Relaxed structures: R-3m MgCN2(01-12) on Pm-3m CsHgF3(100)

4 cells of MgCN2(01-12) on 3 of CsHgF3(100), with [2-1-10] along [011]; the film is strained by −0.3% and −4.2% in the plane and +4.4% along its normal. The learned potential PET-MAD placed the film on the substrate, for up to three pairs of terminations. DFT then relaxed up to 6 Å on each side of the interface, with the rest of the substrate held and the rest of the film rigid, and the same atoms of each slab alone.

The interface (28 C, 15 Cs, 45 F, 15 Hg, 28 Mg and 56 N atoms), relaxed in r2SCAN+rVV10:
187
Lattice="4.5725 4.5725 0 -9.145 4.5725 0 0 0 53.76" pbc="T T F"
F -2.294 2.288 6.918
F 2.279 2.288 6.918
F -2.294 6.86 6.918
Cs -4.578 4.571 7.129
Cs -0.005 4.571 7.129
Cs 4.567 4.571 7.129
Hg -2.289 2.289 9.162
F -0.003 2.275 9.212
Hg 2.284 2.289 9.162
F -6.866 4.574 9.214
F -2.294 4.574 9.214
F 2.279 4.573 9.214
F -4.575 6.847 9.212
F -0.003 6.847 9.212
Hg -2.289 6.862 9.162
F -2.288 2.283 11.452
F 2.284 2.283 11.452
Cs -4.576 4.569 11.502
Cs -0.004 4.569 11.502
Cs 4.569 4.569 11.502
F -2.288 6.856 11.452
F -4.573 2.286 13.74
Hg -2.286 2.286 13.74
F 0 2.286 13.74
Hg 2.286 2.286 13.74
F -6.859 4.572 13.74
F -2.286 4.572 13.74
F 2.286 4.572 13.74
F -4.573 6.859 13.74
Hg -2.286 6.859 13.74
Cs 0 0 16.026
F -2.286 2.286 16.026
F 2.286 2.286 16.026
Cs -4.572 4.572 16.026
Cs 0 4.572 16.026
F -2.286 6.859 16.026
F -4.573 2.286 18.312
Hg -2.286 2.286 18.312
F 0 2.286 18.312
Hg 2.286 2.286 18.312
F -6.859 4.572 18.312
F -2.286 4.572 18.312
F 2.286 4.572 18.312
F -4.573 6.859 18.312
Hg -2.286 6.859 18.312
Cs 0 0 20.598
F -2.286 2.286 20.598
F 2.286 2.286 20.598
Cs -4.572 4.572 20.598
Cs 0 4.572 20.598
F -2.286 6.859 20.598
F -4.573 2.286 22.885
Hg -2.286 2.286 22.885
F 0 2.286 22.885
Hg 2.286 2.286 22.885
F -6.859 4.572 22.885
F -2.286 4.572 22.885
F 2.286 4.572 22.885
F -4.573 6.859 22.885
Hg -2.286 6.859 22.885
Cs -0.091 0.093 24.995
F 1.986 2.59 25.137
Cs -4.427 4.429 25.076
F -2.031 6.608 25.101
Cs -0.039 4.611 25.384
F -2.221 2.217 25.523
F -6.855 4.571 26.434
F -4.563 6.858 26.433
Hg -6.612 6.621 27.345
Hg -2.612 7.193 27.446
Hg -2.274 2.276 27.571
F -4.992 2.728 28.093
F -2.715 5.004 28.093
F 0.373 1.822 28.235
F 2.765 4.212 28.234
N -6.011 6.024 29.488
N -3.697 8.283 29.522
N -2.53 2.543 29.572
N -0.261 4.848 29.589
Mg 1.056 1.253 30.024
Mg 3.334 3.531 30.023
Mg -2.322 4.691 30.01
C -5.219 5.233 29.994
Mg -0.106 6.909 30.01
C 0.504 4.083 30.13
C -2.948 7.534 30.141
C -1.759 1.773 30.184
N -4.455 4.47 30.561
N 1.288 3.3 30.673
N -2.174 6.761 30.69
N -1.026 1.041 30.772
N -1.974 4.24 32.166
N -7.675 5.39 32.176
N 0.343 6.557 32.166
N -5.379 7.687 32.176
Mg 1.657 2.932 32.742
Mg -4.059 4.074 32.742
Mg -0.599 0.615 32.824
C -1.21 3.497 32.766
C -6.91 4.642 32.763
C 1.093 5.8 32.766
Mg -1.76 6.349 32.767
C -4.625 6.927 32.763
N -3.865 6.166 33.35
N -0.446 2.748 33.36
N -6.143 3.889 33.35
N 1.849 5.043 33.36
N -0.249 0.214 34.853
N 2.038 2.501 34.853
N -3.678 3.644 34.853
N -1.392 5.93 34.853
Mg -0.027 2.377 35.457
C -2.885 2.951 35.459
Mg -5.743 3.52 35.457
Mg 2.259 4.663 35.457
C -0.598 5.237 35.459
Mg -3.456 5.806 35.457
C -6.314 6.38 35.459
C -4.028 8.667 35.459
N -2.092 2.257 36.064
N 0.194 4.543 36.064
N -5.522 5.686 36.064
N -3.236 7.972 36.064
N 0.191 2.061 37.577
N -5.524 3.204 37.577
N 2.478 4.347 37.577
N -3.238 5.49 37.577
C 0.985 1.368 38.183
Mg -1.873 1.937 38.182
C -4.731 2.511 38.183
C 3.271 3.654 38.183
Mg 0.413 4.223 38.182
C -2.445 4.797 38.183
Mg -5.303 5.366 38.182
Mg -3.016 7.653 38.182
N -1.652 4.103 38.789
N -7.368 5.246 38.789
N 0.634 6.389 38.789
N -5.082 7.532 38.789
N -1.655 1.621 40.302
N 0.631 3.907 40.302
N -5.084 5.05 40.302
N -2.798 7.336 40.302
C -0.862 0.928 40.908
C 1.425 3.214 40.908
Mg -1.433 3.783 40.906
C -4.291 4.357 40.908
Mg -7.149 4.926 40.906
Mg 0.853 6.069 40.906
C -2.005 6.643 40.908
Mg -4.863 7.213 40.906
N -0.069 0.233 41.513
N 2.217 2.52 41.513
N -3.499 3.663 41.513
N -1.212 5.949 41.513
N -1.022 3.411 43.004
N -6.737 4.554 43.004
N 1.265 5.698 43.004
N -4.451 6.841 43.004
C -0.251 2.65 43.561
Mg -3.105 3.22 43.613
C -5.966 3.793 43.561
C 2.036 4.936 43.561
Mg -0.818 5.506 43.613
C -3.68 6.08 43.561
Mg -6.534 6.649 43.613
Mg -4.248 8.936 43.613
N 0.516 1.892 44.124
N -5.2 3.035 44.124
N 2.802 4.178 44.124
N -2.914 5.321 44.124
N -2.78 2.891 45.795
N -0.494 5.177 45.795
N -6.21 6.32 45.795
N -3.924 8.607 45.795
Mg 0.814 1.593 46.2
Mg -4.901 2.736 46.2
Mg 3.101 3.879 46.2
Mg -2.615 5.022 46.2
C -1.979 2.1 46.306
C 0.307 4.386 46.306
C -5.409 5.529 46.306
C -3.122 7.816 46.306
N -1.195 1.319 46.793
N 1.091 3.606 46.793
N -4.625 4.749 46.793
N -2.338 7.035 46.793

The strained slab of R-3m MgCN2(01-12) alone (28 C, 28 Mg and 56 N atoms), relaxed in r2SCAN+rVV10:
112
Lattice="4.5725 4.5725 0 -9.145 4.5725 0 0 0 30.24" pbc="T T F"
N -2.526 2.541 6.487
N -0.24 4.827 6.487
N -5.956 5.97 6.487
N -3.67 8.256 6.487
C -1.744 1.758 6.981
C 0.543 4.044 6.981
C -5.173 5.187 6.981
C -2.887 7.474 6.981
Mg -2.247 4.548 7.103
Mg -7.963 5.691 7.103
Mg 0.039 6.834 7.103
Mg -5.676 7.977 7.103
N -0.946 0.961 7.493
N 1.34 3.247 7.493
N -4.375 4.39 7.493
N -2.089 6.677 7.493
N -1.956 4.253 9.172
N -7.672 5.396 9.172
N 0.33 6.539 9.172
N -5.386 7.682 9.172
Mg -0.621 0.636 9.686
Mg 1.666 2.922 9.686
C -1.187 3.49 9.732
Mg -4.05 4.065 9.686
C -6.902 4.633 9.732
C 1.1 5.776 9.732
Mg -1.764 6.351 9.686
C -4.616 6.919 9.732
N -0.415 2.725 10.29
N -6.131 3.868 10.29
N 1.871 5.012 10.29
N -3.845 6.155 10.29
N -0.234 0.199 11.79
N 2.053 2.485 11.79
N -3.663 3.628 11.79
N -1.377 5.915 11.79
Mg -0.012 2.362 12.395
C -2.87 2.936 12.396
Mg -5.728 3.505 12.395
Mg 2.274 4.648 12.395
C -0.583 5.222 12.396
Mg -3.441 5.791 12.395
C -6.299 6.365 12.396
C -4.013 8.651 12.396
N -2.077 2.241 13.001
N 0.209 4.528 13.001
N -5.507 5.671 13.001
N -3.22 7.957 13.001
N 0.206 2.045 14.514
N -5.509 3.188 14.514
N 2.493 4.332 14.514
N -3.223 5.475 14.514
C 1 1.352 15.121
Mg -1.858 1.922 15.119
C -4.716 2.496 15.121
C 3.286 3.639 15.121
Mg 0.428 4.208 15.119
C -2.43 4.782 15.121
Mg -5.287 5.351 15.119
Mg -3.001 7.637 15.119
N -1.637 4.088 15.726
N -7.353 5.231 15.726
N 0.649 6.374 15.726
N -5.067 7.517 15.726
N -1.64 1.605 17.239
N 0.646 3.892 17.239
N -5.069 5.035 17.239
N -2.783 7.321 17.239
C -0.846 0.912 17.845
C 1.44 3.199 17.845
Mg -1.418 3.768 17.844
C -4.276 4.342 17.845
Mg -7.134 4.911 17.844
Mg 0.868 6.054 17.844
C -1.989 6.628 17.845
Mg -4.848 7.197 17.844
N -0.054 0.218 18.45
N 2.232 2.504 18.45
N -3.484 3.648 18.45
N -1.197 5.934 18.45
N -1.006 3.396 19.941
N -6.722 4.539 19.941
N 1.28 5.682 19.941
N -4.436 6.825 19.941
C -0.235 2.635 20.499
C -5.951 3.778 20.499
C 2.051 4.921 20.499
C -3.665 6.064 20.499
Mg -3.09 3.205 20.55
Mg -0.803 5.491 20.55
Mg -6.519 6.634 20.55
Mg -4.233 8.92 20.55
N 0.531 1.876 21.061
N -5.185 3.019 21.061
N 2.817 4.163 21.061
N -2.898 5.306 21.061
N -2.765 2.876 22.732
N -0.479 5.162 22.732
N -6.195 6.305 22.732
N -3.908 8.591 22.732
Mg 0.829 1.577 23.137
Mg -4.886 2.721 23.137
Mg 3.116 3.864 23.137
Mg -2.6 5.007 23.137
C -1.964 2.085 23.244
C 0.322 4.371 23.244
C -5.394 5.514 23.244
C -3.107 7.8 23.244
N -1.18 1.304 23.73
N 1.106 3.591 23.73
N -4.61 4.734 23.73
N -2.323 7.02 23.73

The interface (28 C, 15 Cs, 45 F, 15 Hg, 28 Mg and 56 N atoms), relaxed in r2SCAN+rVV10:
187
Lattice="4.5725 4.5725 0 -9.145 4.5725 0 0 0 53.76" pbc="T T F"
Hg -2.29 2.286 6.82
F -0.002 2.28 6.838
Hg 2.282 2.286 6.82
F -6.864 4.573 6.832
F -2.292 4.573 6.832
F 2.281 4.573 6.832
F -4.574 6.853 6.838
Hg -2.29 6.859 6.82
F -0.002 6.853 6.838
F -2.288 2.281 9.14
Cs -4.576 4.569 9.076
Cs -0.004 4.569 9.076
Cs 4.569 4.569 9.076
F -6.861 6.853 9.14
F -2.288 6.853 9.14
F -4.573 2.286 11.413
Hg -2.286 2.286 11.413
F 0 2.286 11.413
Hg 2.286 2.286 11.413
F -6.859 4.572 11.413
F -2.286 4.572 11.413
F 2.286 4.572 11.413
F -4.573 6.859 11.413
Hg -2.286 6.859 11.413
Cs 0 0 13.699
F -2.286 2.286 13.699
F 2.286 2.286 13.699
Cs -4.572 4.572 13.699
Cs 0 4.572 13.699
F -2.286 6.859 13.699
F -4.573 2.286 15.985
Hg -2.286 2.286 15.985
F 0 2.286 15.985
Hg 2.286 2.286 15.985
F -6.859 4.572 15.985
F -2.286 4.572 15.985
F 2.286 4.572 15.985
F -4.573 6.859 15.985
Hg -2.286 6.859 15.985
Cs 0 0 18.271
F -2.286 2.286 18.271
F 2.286 2.286 18.271
Cs -4.572 4.572 18.271
Cs 0 4.572 18.271
F -2.286 6.859 18.271
F -4.573 2.286 20.558
Hg -2.286 2.286 20.558
F 0 2.286 20.558
Hg 2.286 2.286 20.558
F -6.859 4.572 20.558
F -2.286 4.572 20.558
F 2.286 4.572 20.558
F -4.573 6.859 20.558
Hg -2.286 6.859 20.558
Cs -4.614 4.612 22.806
Cs 0 4.572 22.796
Cs -4.548 9.119 22.781
F -2.315 2.313 22.875
F -6.775 6.774 22.865
F -2.367 6.937 22.853
F 0.1 2.215 24.933
F 2.356 4.471 24.933
Hg -2.307 2.305 25.002
F -4.703 2.398 25.024
F -2.402 4.701 25.025
Hg -2.324 6.893 25.239
Hg -6.846 6.844 25.278
F -6.856 4.571 25.418
F -4.574 6.852 25.419
Cs 0.013 4.558 27.009
F -2.291 2.289 27.072
Cs -0.173 0.171 27.201
Cs -4.489 4.484 27.405
F 1.977 2.595 27.841
F -1.819 6.393 28.157
N -7.173 4.81 29.606
N -4.81 7.173 29.606
N -1.463 3.738 29.687
N 0.833 6.035 29.687
Mg 2.222 2.351 29.867
Mg -1.296 5.868 30.012
C -0.678 2.935 30.147
C 1.637 5.25 30.147
C -6.377 4.092 30.18
C -4.092 6.377 30.179
Mg -3.42 3.419 30.418
Mg -4.567 9.14 30.399
N 0.132 2.122 30.607
N 2.452 4.442 30.606
N -5.558 3.354 30.729
N -3.353 5.559 30.728
N -0.882 5.451 32.295
N -6.572 6.569 32.253
N -3.153 3.148 32.425
N -4.298 8.867 32.394
Mg 0.505 1.842 32.837
Mg 2.733 4.069 32.836
C -2.369 2.372 32.945
Mg -5.255 2.962 32.874
C -0.116 4.691 32.858
Mg -2.961 5.256 32.874
C -5.821 5.824 32.861
C -3.525 8.1 32.944
N 0.659 3.923 33.427
N -1.586 1.596 33.46
N -5.061 5.072 33.465
N -2.753 7.335 33.49
N 0.849 1.39 34.964
N -4.866 2.533 34.964
N 3.136 3.676 34.964
N -2.58 4.819 34.964
Mg -1.215 1.266 35.569
Mg 1.071 3.553 35.569
C -1.787 4.127 35.57
Mg -4.645 4.696 35.569
C -7.502 5.27 35.57
C 0.5 6.413 35.57
Mg -2.358 6.982 35.569
C -5.216 7.556 35.57
N -0.994 3.432 36.176
N -6.71 4.575 36.176
N 1.292 5.719 36.176
N -4.424 6.862 36.176
N -0.997 0.95 37.689
N 1.289 3.236 37.689
N -4.426 4.379 37.689
N -2.14 6.666 37.689
C -0.203 0.257 38.295
C 2.083 2.543 38.295
Mg -0.775 3.112 38.293
C -3.633 3.687 38.295
Mg -6.491 4.256 38.293
Mg 1.511 5.399 38.293
C -1.347 5.973 38.295
Mg -4.205 6.542 38.293
N -2.841 2.992 38.9
N -0.554 5.278 38.9
N -6.27 6.422 38.9
N -3.984 8.708 38.9
N -0.557 2.796 40.413
N -6.273 3.939 40.413
N 1.729 5.082 40.413
N -3.986 6.226 40.413
C 0.237 2.103 41.019
Mg -2.621 2.672 41.018
C -5.479 3.247 41.019
C 2.523 4.39 41.019
Mg -0.335 4.959 41.018
C -3.193 5.533 41.019
Mg -6.051 6.102 41.018
Mg -3.764 8.388 41.018
N 1.029 1.409 41.625
N -4.687 2.552 41.625
N 3.315 3.695 41.625
N -2.401 4.838 41.625
N -2.21 2.301 43.115
N 0.077 4.587 43.115
N -5.639 5.73 43.115
N -3.353 8.016 43.115
C -1.439 1.54 43.673
C 0.848 3.826 43.673
Mg -2.007 4.396 43.725
C -4.868 4.969 43.673
Mg -7.722 5.539 43.725
Mg 0.28 6.682 43.725
C -2.582 7.255 43.673
Mg -5.436 7.825 43.725
N -0.672 0.781 44.236
N 1.614 3.067 44.236
N -4.102 4.21 44.236
N -1.816 6.497 44.236
N -1.682 4.066 45.907
N -7.398 5.21 45.907
N 0.604 6.353 45.907
N -5.112 7.496 45.907
Mg -0.374 0.482 46.312
Mg 1.912 2.768 46.312
Mg -3.803 3.912 46.312
Mg -1.517 6.198 46.312
C -0.881 3.276 46.418
C -6.597 4.419 46.418
C 1.405 5.562 46.418
C -4.311 6.705 46.418
N -0.097 2.495 46.904
N -5.813 3.638 46.904
N 2.189 4.781 46.904
N -3.527 5.924 46.904
